Relaxed structures from a DFT study of an adlayer of iPr-dad on Al/Ni-terminated NiAl(110)

They can include metastable forms and reference structures, such as a clean host or a free molecule. Learned potentials proposed many of the starting structures, and made any amorphous part.

A slab (Al56C32H64N8Ni56), relaxed in rev-vdW-DF2 with the first 56 atoms held:
216
Lattice="14.112 0 0 -4.704 11.6418 0 0 0 27.5" pbc="T T F"
Ni 0 0 6
Ni 7.056 0 6
Al 4.704 0.832 6
Al 11.76 0.832 6
Ni 2.352 1.663 6
Ni 9.408 1.663 6
Al 0 2.495 6
Al 7.056 2.495 6
Ni 4.704 3.326 6
Ni 11.76 3.326 6
Al 2.352 4.158 6
Al 9.408 4.158 6
Ni 0 4.989 6
Ni 7.056 4.989 6
Al -2.352 5.821 6
Al 4.704 5.821 6
Ni 2.352 6.652 6
Ni 9.408 6.652 6
Al 0 7.484 6
Al 7.056 7.484 6
Ni -2.352 8.316 6
Ni 4.704 8.316 6
Al 2.352 9.147 6
Al 9.408 9.147 6
Ni 0 9.979 6
Ni 7.056 9.979 6
Al -2.352 10.81 6
Al 4.704 10.81 6
Ni 3.528 0 8.037
Ni 10.584 0 8.037
Al 1.176 0.832 8.037
Al 8.232 0.832 8.037
Ni 5.88 1.663 8.037
Ni 12.936 1.663 8.037
Al 3.528 2.495 8.037
Al 10.584 2.495 8.037
Ni 1.176 3.326 8.037
Ni 8.232 3.326 8.037
Al -1.176 4.158 8.037
Al 5.88 4.158 8.037
Ni 3.528 4.989 8.037
Ni 10.584 4.989 8.037
Al 1.176 5.821 8.037
Al 8.232 5.821 8.037
Ni -1.176 6.652 8.037
Ni 5.88 6.652 8.037
Al 3.528 7.484 8.037
Al 10.584 7.484 8.037
Ni 1.176 8.316 8.037
Ni 8.232 8.316 8.037
Al -1.176 9.147 8.037
Al 5.88 9.147 8.037
Ni -3.528 9.979 8.037
Ni 3.528 9.979 8.037
Al 1.176 10.81 8.037
Al 8.232 10.81 8.037
Ni 7.105 0.018 10.041
Al 4.715 0.829 10.049
Ni 2.402 1.665 10.046
Al 7.06 2.496 9.981
Al 2.363 4.149 9.994
Al 9.418 4.181 10.018
Ni 7.023 4.993 10.004
Al 4.714 5.807 10.034
Ni 2.4 6.666 10.039
Al 7.06 7.481 10.031
Ni -0.012 9.948 10.047
Al -2.338 10.81 10.039
Al 4.709 10.797 10.033
Al 11.762 0.833 10.06
Ni 9.431 1.663 10.11
Al -0.025 2.432 10.068
Ni -0.028 4.923 10.069
Al -2.336 5.814 10.127
Al 0.011 7.462 10.074
Ni -2.362 8.289 10.096
Al 2.369 9.13 10.053
Al 9.408 9.135 10.059
Ni 7.048 9.966 10.077
Ni 9.335 11.599 10.114
Ni 4.719 3.3 10.161
Ni 11.748 3.329 10.171
Ni 9.459 6.664 10.156
Ni 4.717 8.335 10.196
Ni 8.115 3.417 11.833
Ni 1.233 3.285 11.902
Ni 3.531 4.926 11.925
Ni 5.888 6.62 11.947
Ni -3.499 9.992 11.943
Ni 5.975 11.454 11.926
Al 1.181 0.817 12.02
Ni 6.044 1.629 11.955
Ni 10.48 4.998 12.049
Al 1.239 5.757 12.009
Ni -1.072 6.657 12.046
Ni 1.204 8.297 12.043
Ni 8.2 8.295 11.963
Ni 3.466 10.109 11.999
Al 1.193 10.802 11.991
Ni -1.106 11.591 12.03
Al 8.156 5.835 12.121
Al -1.145 9.14 12.136
Al 8.322 0.875 12.221
Ni 12.839 1.576 12.167
Al 10.468 2.562 12.174
Al -1.063 4.071 12.183
Al 3.588 7.334 12.227
Al 3.465 2.484 12.268
Al 5.835 4.165 12.411
Al 10.587 7.598 12.383
Al 5.887 9.056 12.448
Al 8.315 10.683 12.432
N 3.965 1.214 13.646
N 2.572 8.158 13.626
N 9.472 1.607 13.696
C 10.511 0.568 13.752
C 5.431 1.404 13.829
C 11.847 1.167 13.947
C 11.32 4.639 13.872
N -1.38 4.851 13.886
C 3.03 9.528 13.903
N 12.943 0.326 13.99
C 10.333 5.641 14.074
N 10.616 6.994 14.166
H 5.832 0.496 14.303
H 11.014 3.656 14.255
H 1.201 3.948 14.339
N 5.689 3.762 14.385
N 5.417 9.193 14.418
H 2.223 10.079 14.424
H 2.326 0.332 14.487
H 9.387 5.269 14.51
H 2.102 6.372 14.498
H -0.059 7.556 14.49
H 5.582 11.427 14.481
H 11.884 2.017 14.634
H -3.801 10.451 14.552
H 8.122 2.819 14.655
C 4.23 9.632 14.723
H 0.496 1.35 14.817
C 5.649 2.526 14.758
C 2.092 7.427 14.829
H -0.441 10.446 14.838
C 3.271 0.734 14.874
H 5.708 5.752 14.888
H 7.263 7.312 14.891
H 7.552 0.28 14.981
C 8.846 2.055 14.983
H -2.172 9.103 14.983
H 7.317 9.796 14.979
C -0.23 0.576 15.13
H -1.075 3.186 15.089
C -0.814 4.254 15.13
C 0.69 4.309 15.248
H 9.524 8.424 15.218
C 0.689 7.823 15.251
H 2.748 2.772 15.415
C 5.72 4.8 15.443
C 10.337 7.709 15.421
H 0.642 8.906 15.433
H 1.022 5.325 15.472
C 6.475 9.258 15.45
C -4.232 10.92 15.45
H 7.884 4.758 15.619
C -0.685 11.239 15.559
C 8.096 0.92 15.683
H 4.11 10.132 15.686
H 5.715 2.311 15.835
H 10.123 3.653 15.833
H 3.57 4.799 15.81
H 4.042 7.338 15.823
C 6.919 7.849 15.787
C -2.514 8.467 15.809
C 2.957 1.816 15.903
H 9.159 10.218 15.891
H -1.718 7.749 16.03
H 0.247 11.589 16.034
C 9.75 2.655 16.069
H 0.988 3.674 16.094
C 2.991 7.537 16.058
H 0.425 7.33 16.199
H 6.077 7.309 16.24
H -3.441 11.086 16.192
H 8.798 0.302 16.258
H 10.598 1.992 16.291
C 6.999 4.682 16.262
C 13.211 1.022 16.44
H 7.385 1.329 16.416
H 12.798 2.034 16.436
C 4.513 4.738 16.369
C -1.407 4.813 16.419
H 9.092 6.183 16.431
H -1.302 10.807 16.358
H 2.077 1.532 16.503
H 11.622 4.672 16.474
H -1.188 5.884 16.512
H 7.727 7.887 16.525
H 2.907 8.532 16.523
H 3.785 1.951 16.612
C 9.924 6.862 16.628
H 5.811 11.009 16.631
H 12.414 0.321 16.717
H -2.68 9.087 16.704
H 7.035 3.716 16.788
H 2.653 6.808 16.809
C 6.109 9.96 16.76
H 9.17 2.746 17.001
H 4.517 3.813 16.961
H 7.043 5.471 17.024
H 10.765 6.279 17.016
H 4.559 5.574 17.079
H -0.143 0.99 17.24
H -0.96 4.298 17.285
H 5.307 9.428 17.296
H 9.612 7.545 17.435
H 6.997 9.947 17.409

A slab (Al56C40H80N10Ni56), relaxed in rev-vdW-DF2 with the first 56 atoms held:
242
Lattice="14.112 0 0 -4.704 11.6418 0 0 0 27.5" pbc="T T F"
Ni 0 0 6
Ni 7.056 0 6
Al 4.704 0.832 6
Al 11.76 0.832 6
Ni 2.352 1.663 6
Ni 9.408 1.663 6
Al 0 2.495 6
Al 7.056 2.495 6
Ni 4.704 3.326 6
Ni 11.76 3.326 6
Al 2.352 4.158 6
Al 9.408 4.158 6
Ni 0 4.989 6
Ni 7.056 4.989 6
Al -2.352 5.821 6
Al 4.704 5.821 6
Ni 2.352 6.652 6
Ni 9.408 6.652 6
Al 0 7.484 6
Al 7.056 7.484 6
Ni -2.352 8.316 6
Ni 4.704 8.316 6
Al 2.352 9.147 6
Al 9.408 9.147 6
Ni 0 9.979 6
Ni 7.056 9.979 6
Al -2.352 10.81 6
Al 4.704 10.81 6
Ni 3.528 0 8.037
Ni 10.584 0 8.037
Al 1.176 0.832 8.037
Al 8.232 0.832 8.037
Ni 5.88 1.663 8.037
Ni 12.936 1.663 8.037
Al 3.528 2.495 8.037
Al 10.584 2.495 8.037
Ni 1.176 3.326 8.037
Ni 8.232 3.326 8.037
Al -1.176 4.158 8.037
Al 5.88 4.158 8.037
Ni 3.528 4.989 8.037
Ni 10.584 4.989 8.037
Al 1.176 5.821 8.037
Al 8.232 5.821 8.037
Ni -1.176 6.652 8.037
Ni 5.88 6.652 8.037
Al 3.528 7.484 8.037
Al 10.584 7.484 8.037
Ni 1.176 8.316 8.037
Ni 8.232 8.316 8.037
Al -1.176 9.147 8.037
Al 5.88 9.147 8.037
Ni -3.528 9.979 8.037
Ni 3.528 9.979 8.037
Al 1.176 10.81 8.037
Al 8.232 10.81 8.037
Ni 2.394 1.684 10.026
Ni 9.444 1.688 9.996
Al 0 2.525 10.026
Al 7.028 2.465 10.025
Ni 4.723 3.295 10.011
Al 2.353 4.193 10.011
Al 9.382 4.161 10
Ni 7.043 5 10.045
Al 4.664 5.823 9.987
Al 7.033 7.495 10.038
Ni 4.707 8.345 10.018
Al 9.397 9.174 10.04
Al 4.701 10.816 9.972
Ni 14.093 0.004 10.097
Al 4.714 0.814 10.092
Al 11.788 0.866 10.108
Ni 11.755 3.335 10.149
Al 11.749 5.836 10.061
Ni 2.271 6.654 10.147
Ni 9.414 6.651 10.124
Ni -2.366 8.323 10.096
Al 2.325 9.114 10.074
Ni 0.03 9.976 10.145
Ni 7.039 9.991 10.148
Al -2.307 10.831 10.059
Ni 2.332 11.605 10.061
Al -0.033 7.483 10.17
Ni -0.037 5.021 10.254
Ni 8.159 3.338 11.876
Ni 1.257 3.387 11.899
Ni 10.533 4.866 11.912
Ni 3.525 5.05 11.929
Ni 5.77 6.637 11.888
Ni 8.184 8.346 11.898
Ni -3.511 10.021 11.943
Ni 3.601 10.04 11.898
Ni 5.767 11.592 11.872
Al 1.251 0.85 12.011
Al 8.258 0.897 11.986
Ni 13.13 1.681 12.025
Ni 5.86 1.715 12.081
Al 3.553 2.597 12.105
Al 5.825 4.181 12.073
Ni -1.347 6.582 12.133
Al 3.53 7.549 12.083
Ni 3.548 0.133 12.163
Al 8.146 5.877 12.194
Al 10.484 7.587 12.207
Ni 1.16 8.389 12.185
Al -1.169 9.182 12.157
Al 1.261 10.805 12.202
Al 10.471 2.46 12.271
Al -1.257 4.095 12.325
Al 8.181 10.865 12.275
Al 1.114 5.83 12.432
Al 5.849 9.126 12.397
N 5.867 0.419 13.691
H 1.442 2.909 13.714
N 11.259 6.71 13.706
N 12.735 2.821 13.83
C 10.7 5.346 13.839
H 3.219 10.288 13.904
H -3.519 10.719 13.877
C 4.468 0.175 14.071
H 11.583 1.025 14.058
C 11.455 2.126 14.12
N 8.292 5.736 14.142
C 1.679 7.79 14.108
N 7.787 10.5 14.084
H 6.972 3.525 14.245
N 1.541 6.33 14.176
H 2.774 8.052 14.197
H 7.633 8.35 14.237
H 7.682 1.273 14.252
C 7.013 9.284 14.252
H 0.899 1.352 14.436
H 11.406 4.709 14.384
H 4.186 5.198 14.4
H -0.385 10.755 14.354
C 9.423 5.222 14.527
H 6.29 6.069 14.523
C 0.971 2.435 14.612
C 7.007 0.504 14.694
H 10.053 9.235 14.694
C -3.965 10.314 14.814
C 3.111 10.865 14.848
C -0.362 3.063 14.935
H -0.192 4.154 14.941
H 2.066 4.511 14.926
H -2.068 8.259 14.862
H 13.552 0.375 14.957
C 7.124 5.558 15.038
H -0.534 6.299 15.027
C -2.477 7.251 15.046
C 3.765 0.919 15.123
H 4.031 6.8 15.133
C 8.778 10.928 15.099
C 6.813 4.077 15.188
C 2.225 5.553 15.231
C 3.741 5.746 15.245
H 4.132 11.103 15.179
C 10.606 2.268 15.315
H 9.924 1.389 15.367
H 1.689 2.604 15.416
H 9.447 4.603 15.432
H 5.695 8.066 15.441
C 1.16 8.48 15.36
C 6.075 9.105 15.386
H 2.897 0.33 15.472
H 5.777 3.897 15.495
H 9.516 7.654 15.524
N 0.083 9.111 15.61
H 2.656 10.197 15.588
H -3.234 10.522 15.611
N 4.093 2.021 15.702
C -1.397 6.407 15.698
H 7.486 3.629 15.933
H -1.791 5.418 15.979
C 10.439 7.312 16.004
C 6.715 0.981 16.111
H 6.227 1.95 16.139
N 10.606 3.156 16.243
H 4.18 5.375 16.184
H 1.904 8.383 16.169
N 5.747 9.988 16.255
C -0.719 2.682 16.378
C 7.321 6.166 16.427
H 10.254 6.318 16.433
H 7.533 7.242 16.404
H 13.006 1.66 16.468
H 6.078 0.265 16.644
H -1.049 6.888 16.619
H 3.697 8.091 16.649
C 8.476 10.7 16.58
H 7.675 1.023 16.651
H 2.806 3.295 16.715
H 0.595 5.373 16.702
C 1.645 5.68 16.654
H -0.138 10.814 16.72
H 12.644 3.357 16.796
H 10.652 7.979 16.849
H 8.389 9.63 16.818
H -2.235 9.521 16.913
C -0.071 9.735 16.949
H 7.546 11.19 16.878
H 1.736 0.995 17.017
C 3.433 2.417 16.953
H 0.198 2.751 16.982
H 8.135 5.659 16.961
H 6.403 6.005 17.012
H 1.722 6.697 17.057
H 8.728 2.906 17.204
H 9.314 11.106 17.171
H 2.215 5.032 17.337
H 10.036 0.742 17.399
C 9.808 2.917 17.458
H 5.139 3.679 17.508
C 4.339 8.268 17.519
C 4.998 9.642 17.463
C 2.552 1.374 17.647
H 5.086 7.464 17.557
C -1.4 9.366 17.603
H 2.031 9.885 17.618
H 4.204 10.409 17.555
H -1.408 8.319 17.94
H 3.159 0.516 17.973
C 4.489 2.913 17.952
H 9.827 5.034 18.019
C 1.05 9.546 17.975
C 10.153 1.574 18.106
H 5.127 2.082 18.294
H 1.136 8.495 18.292
H 11.201 1.583 18.446
H 3.72 8.188 18.425
H 2.093 1.82 18.543
C 10.059 4.052 18.45
H -1.567 9.998 18.487
H 11.12 4.064 18.747
H 6.707 9.028 18.663
C 5.918 9.795 18.687
H 6.399 10.779 18.721
H 3.996 3.349 18.835
H 0.806 10.14 18.869
H 9.509 1.384 18.979
H 9.448 3.921 19.356
H 5.335 9.66 19.611

A slab (Al56C40H80N10Ni56), relaxed in rev-vdW-DF2 with the first 56 atoms held:
242
Lattice="14.112 0 0 -4.704 11.6418 0 0 0 27.5" pbc="T T F"
Ni 0 0 6
Ni 7.056 0 6
Al 4.704 0.832 6
Al 11.76 0.832 6
Ni 2.352 1.663 6
Ni 9.408 1.663 6
Al 0 2.495 6
Al 7.056 2.495 6
Ni 4.704 3.326 6
Ni 11.76 3.326 6
Al 2.352 4.158 6
Al 9.408 4.158 6
Ni 0 4.989 6
Ni 7.056 4.989 6
Al -2.352 5.821 6
Al 4.704 5.821 6
Ni 2.352 6.652 6
Ni 9.408 6.652 6
Al 0 7.484 6
Al 7.056 7.484 6
Ni -2.352 8.316 6
Ni 4.704 8.316 6
Al 2.352 9.147 6
Al 9.408 9.147 6
Ni 0 9.979 6
Ni 7.056 9.979 6
Al -2.352 10.81 6
Al 4.704 10.81 6
Ni 3.528 0 8.037
Ni 10.584 0 8.037
Al 1.176 0.832 8.037
Al 8.232 0.832 8.037
Ni 5.88 1.663 8.037
Ni 12.936 1.663 8.037
Al 3.528 2.495 8.037
Al 10.584 2.495 8.037
Ni 1.176 3.326 8.037
Ni 8.232 3.326 8.037
Al -1.176 4.158 8.037
Al 5.88 4.158 8.037
Ni 3.528 4.989 8.037
Ni 10.584 4.989 8.037
Al 1.176 5.821 8.037
Al 8.232 5.821 8.037
Ni -1.176 6.652 8.037
Ni 5.88 6.652 8.037
Al 3.528 7.484 8.037
Al 10.584 7.484 8.037
Ni 1.176 8.316 8.037
Ni 8.232 8.316 8.037
Al -1.176 9.147 8.037
Al 5.88 9.147 8.037
Ni -3.528 9.979 8.037
Ni 3.528 9.979 8.037
Al 1.176 10.81 8.037
Al 8.232 10.81 8.037
Al 11.757 0.857 10.012
Ni 2.395 1.705 10.034
Ni 9.436 1.685 9.987
Al 7.074 2.505 9.962
Ni 4.731 3.284 10.048
Al 2.36 4.187 9.989
Al 9.417 4.171 9.98
Ni 7.075 5.016 10.032
Al 4.682 5.815 10.01
Al -2.379 10.824 10.04
Al 4.69 10.793 9.992
Ni 2.316 11.621 10.041
Al 4.705 0.842 10.098
Al -0.011 2.539 10.072
Ni 11.787 3.364 10.14
Al -2.363 5.848 10.071
Al 7.037 7.498 10.058
Ni -2.406 8.331 10.124
Ni 4.669 8.325 10.104
Al 2.288 9.109 10.091
Al 9.361 9.152 10.071
Ni 0.003 10.037 10.13
Ni 9.343 11.637 10.059
Ni -0.005 5.053 10.159
Ni 2.319 6.648 10.158
Ni 9.367 6.648 10.188
Al -0.012 7.532 10.166
Ni 7.023 9.95 10.179
Ni 8.261 3.316 11.841
Al 1.136 0.908 11.937
Ni 6.036 1.832 11.945
Ni 1.335 3.421 11.919
Ni 10.529 4.849 11.936
Ni 3.552 4.89 11.9
Ni 5.805 6.635 11.909
Ni 3.491 10.024 11.906
Ni 5.834 11.639 11.858
Ni 3.373 0.046 12.017
Al 8.308 0.842 11.962
Ni 12.863 1.623 12
Ni -3.571 10.021 12.006
Al 5.874 4.214 12.084
Ni -1.245 6.636 12.082
Ni 8.185 8.201 12.081
Al -1.252 9.223 12.143
Al 10.608 2.478 12.222
Al 3.493 7.424 12.228
Al 10.531 7.507 12.188
Ni 1.025 8.627 12.225
Al 8.164 10.882 12.18
Al 3.598 2.477 12.275
Al -1.081 4.202 12.307
Al 8.152 5.763 12.341
Al 1.22 10.988 12.286
Al 1.22 5.939 12.372
Al 5.75 9.187 12.357
N 5.714 0.799 13.624
N 11.209 6.663 13.731
N 9.263 10.338 13.668
N 2.301 6.903 13.81
H -0.937 11.58 13.782
C 4.275 0.962 13.884
H 12.758 1.319 13.852
H 1.261 2.439 13.857
C 10.682 5.285 13.878
C 8.926 8.991 13.934
C 12.169 2.298 13.993
N -1.125 3.463 14.045
C 7.611 8.489 14.039
H 8.569 0.696 14.108
H 8.057 2.418 14.053
C 1.684 8.241 14.097
H 2.521 8.985 14.129
N 6.419 9.247 14.093
H 0.823 0.376 14.314
H 11.445 4.65 14.335
N 8.296 5.513 14.324
H 6.336 3.671 14.428
H 3.365 5.236 14.362
H 9.714 8.379 14.371
H 4.287 10.562 14.442
H 7.584 7.501 14.49
C 7.962 1.47 14.611
H -2.235 10.139 14.594
C 9.473 5.1 14.673
H -0.351 6.609 14.655
H 4.858 7.296 14.667
C 6.534 1.065 14.842
H -2.095 8.251 14.799
C -4.202 11.076 14.788
C 1.103 2.711 14.918
H 0.299 4.634 14.854
C 3.007 6.138 14.902
H 6.438 6.16 14.878
H 10.812 0.97 15.025
C -2.371 7.211 15.004
C 11.219 2.001 15.08
C -0.084 3.63 15.067
C 3.719 1.42 15.167
H 2.022 3.204 15.245
H 2.691 1.053 15.262
H 6.041 1.898 15.348
C 7.182 5.474 15.302
C 6.536 4.117 15.414
H -1.411 5.405 15.448
C -1.139 6.455 15.406
C 6.12 9.915 15.366
C 4.652 10.276 15.439
C -2.982 10.382 15.36
H 2.257 10.667 15.429
H 6.695 10.855 15.392
H 0.975 1.804 15.512
C 4.211 6.874 15.451
C 1.212 8.405 15.514
H 8.452 1.608 15.584
H 9.598 4.526 15.603
H 12.854 0.379 15.715
H 4.045 9.432 15.779
C 1.724 11.546 15.8
H 5.577 4.176 15.94
H -3.282 9.473 15.888
H 0.672 11.274 15.91
N 10.955 2.817 16.043
H 7.184 3.436 15.982
H 1.099 5.823 15.982
H 9.751 7.471 15.955
N 0.222 9.024 16.029
C 9.011 11.403 15.979
N 4.255 2.099 16.13
C 2.171 5.684 16.115
H 4.79 6.182 16.077
H 3.892 7.689 16.111
H -2.503 11.026 16.106
H 4.48 11.105 16.137
C 10.762 7.117 16.182
H 1.993 8.03 16.192
H 2.357 4.627 16.327
H -0.773 6.763 16.391
H 10.69 6.077 16.53
H 8.667 10.483 16.466
C -0.463 3.552 16.562
H 7.588 8.869 16.622
C 6.519 9.12 16.611
H 0.19 0.314 16.731
C 7.565 5.919 16.715
H 8.062 6.891 16.747
H 5.952 8.186 16.688
H 6.829 0.18 16.791
H -0.716 2.521 16.84
H -1.304 4.186 16.849
H 2.459 6.235 17.022
H -2.968 7.7 17.028
H 9.188 2.228 17.065
H 10.813 0.271 17.166
H 2.442 2.452 17.196
H 0.423 3.844 17.151
H 8.218 5.175 17.192
C 10.268 2.393 17.266
H 6.653 5.982 17.329
C 3.517 2.251 17.386
C 0.279 9.29 17.49
H 6.31 9.72 17.511
H 4.086 4.354 17.615
H 0.276 10.389 17.556
H 3.164 0.115 17.713
H -1.882 9.22 17.693
H 2.453 9.196 17.848
C 10.837 1.105 17.873
H 10.021 4.476 17.893
C 3.599 0.978 18.235
H 11.884 1.264 18.178
C 4.113 3.415 18.181
C -0.992 8.833 18.203
C 10.364 3.517 18.304
H -1.059 7.736 18.257
H 1.569 7.72 18.338
C 1.51 8.818 18.273
H 5.165 3.196 18.425
H 4.652 0.747 18.465
H 11.407 3.648 18.629
H 10.261 0.812 18.765
H 3.562 3.568 19.122
H 3.059 1.112 19.186
H 9.754 3.281 19.189
H -0.997 9.22 19.233
H 1.436 9.203 19.302

A slab (Al56C40H80N10Ni56), relaxed in rev-vdW-DF2 with the first 56 atoms held:
242
Lattice="14.112 0 0 -4.704 11.6418 0 0 0 27.5" pbc="T T F"
Ni 0 0 6
Ni 7.056 0 6
Al 4.704 0.832 6
Al 11.76 0.832 6
Ni 2.352 1.663 6
Ni 9.408 1.663 6
Al 0 2.495 6
Al 7.056 2.495 6
Ni 4.704 3.326 6
Ni 11.76 3.326 6
Al 2.352 4.158 6
Al 9.408 4.158 6
Ni 0 4.989 6
Ni 7.056 4.989 6
Al -2.352 5.821 6
Al 4.704 5.821 6
Ni 2.352 6.652 6
Ni 9.408 6.652 6
Al 0 7.484 6
Al 7.056 7.484 6
Ni -2.352 8.316 6
Ni 4.704 8.316 6
Al 2.352 9.147 6
Al 9.408 9.147 6
Ni 0 9.979 6
Ni 7.056 9.979 6
Al -2.352 10.81 6
Al 4.704 10.81 6
Ni 3.528 0 8.037
Ni 10.584 0 8.037
Al 1.176 0.832 8.037
Al 8.232 0.832 8.037
Ni 5.88 1.663 8.037
Ni 12.936 1.663 8.037
Al 3.528 2.495 8.037
Al 10.584 2.495 8.037
Ni 1.176 3.326 8.037
Ni 8.232 3.326 8.037
Al -1.176 4.158 8.037
Al 5.88 4.158 8.037
Ni 3.528 4.989 8.037
Ni 10.584 4.989 8.037
Al 1.176 5.821 8.037
Al 8.232 5.821 8.037
Ni -1.176 6.652 8.037
Ni 5.88 6.652 8.037
Al 3.528 7.484 8.037
Al 10.584 7.484 8.037
Ni 1.176 8.316 8.037
Ni 8.232 8.316 8.037
Al -1.176 9.147 8.037
Al 5.88 9.147 8.037
Ni -3.528 9.979 8.037
Ni 3.528 9.979 8.037
Al 1.176 10.81 8.037
Al 8.232 10.81 8.037
Al 11.749 0.818 10.044
Al 4.703 0.856 10.015
Ni 2.344 1.71 10.008
Ni 9.404 1.657 10.039
Al 7.047 2.473 9.977
Ni 4.715 3.342 9.996
Al 2.33 4.181 10.02
Ni 7.079 4.979 10.045
Al 4.719 5.81 10.025
Al 7.075 7.485 10.043
Al 2.355 9.146 10.03
Ni 0.038 10.021 10.015
Al -2.358 10.806 10.022
Al 4.687 10.777 10.008
Al -0.032 2.48 10.087
Al 9.415 4.13 10.052
Ni -0.03 5.004 10.097
Al -2.342 5.835 10.068
Ni 2.413 6.709 10.118
Al 0.039 7.517 10.107
Ni -2.335 8.315 10.14
Ni 4.69 8.298 10.125
Al 9.422 9.117 10.125
Ni 2.311 11.605 10.072
Ni 9.347 11.579 10.112
Ni 11.776 3.295 10.198
Ni 9.408 6.609 10.175
Ni 7.105 9.942 10.219
Ni 3.547 0.089 11.902
Ni 5.88 1.725 11.909
Ni 8.131 3.228 11.903
Ni 3.541 4.94 11.908
Ni 5.929 6.584 11.925
Ni 5.757 11.635 11.858
Al 1.221 0.833 11.962
Ni 1.236 3.335 11.993
Ni 10.617 4.899 11.973
Ni 3.504 9.975 11.97
Al 8.177 0.811 12.104
Ni 12.914 1.317 12.113
Al 3.557 2.511 12.097
Al 5.851 4.149 12.137
Al 1.226 5.883 12.059
Ni -1.098 6.672 12.075
Ni 8.258 8.037 12.091
Ni 1.295 8.599 12.092
Al -1.069 9.252 12.067
Ni -3.377 9.984 12.059
Al -1.144 4.207 12.201
Al 10.653 7.461 12.206
Al 5.842 9.133 12.214
Al 10.497 2.496 12.286
Al 8.248 5.627 12.347
Al 3.654 7.294 12.372
Al 8.193 10.652 12.505
Al 1.072 11.035 12.537
H 3.258 9.654 13.633
N -0.144 3.401 13.653
N -2.521 6.758 13.738
N 6.885 9.7 13.82
N 9.63 9.954 13.76
C -0.544 2.054 13.898
C 10.976 5.401 13.905
C 9.077 8.635 13.924
C 2.33 8.922 13.857
C 7.662 8.51 13.973
C 12.247 1.558 14.111
N 11.04 2.263 14.076
N 2.875 7.63 14.083
H 2.067 0.431 14.245
N 8.538 5.532 14.338
H -0.029 7.723 14.273
H 0.232 1.444 14.371
H 2.592 3.368 14.412
H 11.698 4.714 14.379
H 9.675 7.888 14.447
H 0.755 5.038 14.488
H 4.133 5.309 14.467
H 7.183 7.661 14.458
N 1.249 10.948 14.512
H 12.241 0.584 14.614
H 4.163 1.254 14.57
H 5.645 11.069 14.646
H 8.779 0.711 14.657
H 6.968 3.381 14.747
H 6.555 5.86 14.748
H 4.641 8.634 14.705
C 0.542 4.01 14.829
C 9.749 5.332 14.752
H -2.393 8.541 14.793
C 1.738 9.779 14.862
H -1.953 10.597 14.904
H 9.466 3.16 14.95
C -2.084 7.496 14.973
C 6.162 10.182 15.028
C -2.77 11.324 15.039
H 6.682 1.131 15.085
C -4.121 10.65 15.054
C 10.142 2.341 15.242
C 1.853 3.338 15.225
H 1.882 6.131 15.164
C -0.579 7.523 15.203
H 9.236 11.439 15.187
C 7.411 5.444 15.306
C 2.754 6.79 15.297
C 3.991 5.898 15.388
C 5.946 0.422 15.495
H 1.694 2.294 15.528
H 4.88 6.521 15.539
C 5.124 9.188 15.517
C 4.621 1.165 15.564
C 9.196 1.179 15.562
H -0.224 6.574 15.626
C 7.064 3.999 15.654
H 9.866 5.037 15.804
H -1.284 4.553 15.863
H -0.348 8.325 15.925
H 1.837 9.531 15.917
H 2.066 0.187 16.008
H 4.789 2.175 15.962
H 2.276 3.861 16.095
C -0.328 4.07 16.075
H 4.348 9.728 16.081
H 9.67 0.414 16.186
H 3.932 0.646 16.241
H 8.366 1.583 16.155
H 6.113 3.975 16.206
H 3.907 5.205 16.239
H 5.574 8.453 16.204
H 7.706 11.327 16.188
H 7.834 3.561 16.306
C -2.702 7.016 16.293
H 10.319 7.105 16.339
H 9.264 8.984 16.335
C 9.974 9.815 16.345
C 6.966 10.528 16.288
H 7.899 7.291 16.391
H -0.52 3.059 16.464
H 11.299 3.694 16.544
H 11.687 5.974 16.498
C 10.819 2.713 16.566
C 7.629 6.246 16.592
H -3.142 9.415 16.557
C 2.546 7.436 16.681
H 7.464 9.632 16.673
H 11.584 1.967 16.835
H 1.55 7.873 16.813
C 6.362 0.028 16.911
H 0.183 4.644 16.865
H 3.309 8.184 16.932
H 2.669 11.239 16.968
H -2.29 7.615 17.119
H 6.256 10.84 17.071
H 8.416 5.799 17.219
H 6.7 6.238 17.184
H 9.704 10.473 17.185
H 0.945 10.944 17.339
H 10.07 2.718 17.374
H 2.638 6.626 17.419
H 6.328 0.923 17.551
H 3.436 2.466 18.019
H 7.615 3.915 18.541
C 3.905 3.194 18.701
H 1.958 4.136 18.683
H 0.758 5.982 18.706
N 5.142 2.976 18.972
C 2.967 4.255 19.123
C 7.392 3.646 19.581
H 7.689 2.596 19.732
H 5.614 4.885 19.76
C 0.835 6.011 19.803
H 2.651 7.169 19.844
C 5.905 3.826 19.883
N 3.265 5.22 19.913
H 8.002 4.282 20.241
H 0.413 5.076 20.205
H 0.206 6.842 20.155
C 2.271 6.225 20.283
C 5.592 3.416 21.328
H 5.824 2.35 21.473
H 4.535 3.589 21.565
C 2.33 6.381 21.808
H 6.204 4.004 22.027
H 3.364 6.55 22.136
H 1.709 7.227 22.135
H 1.958 5.468 22.297
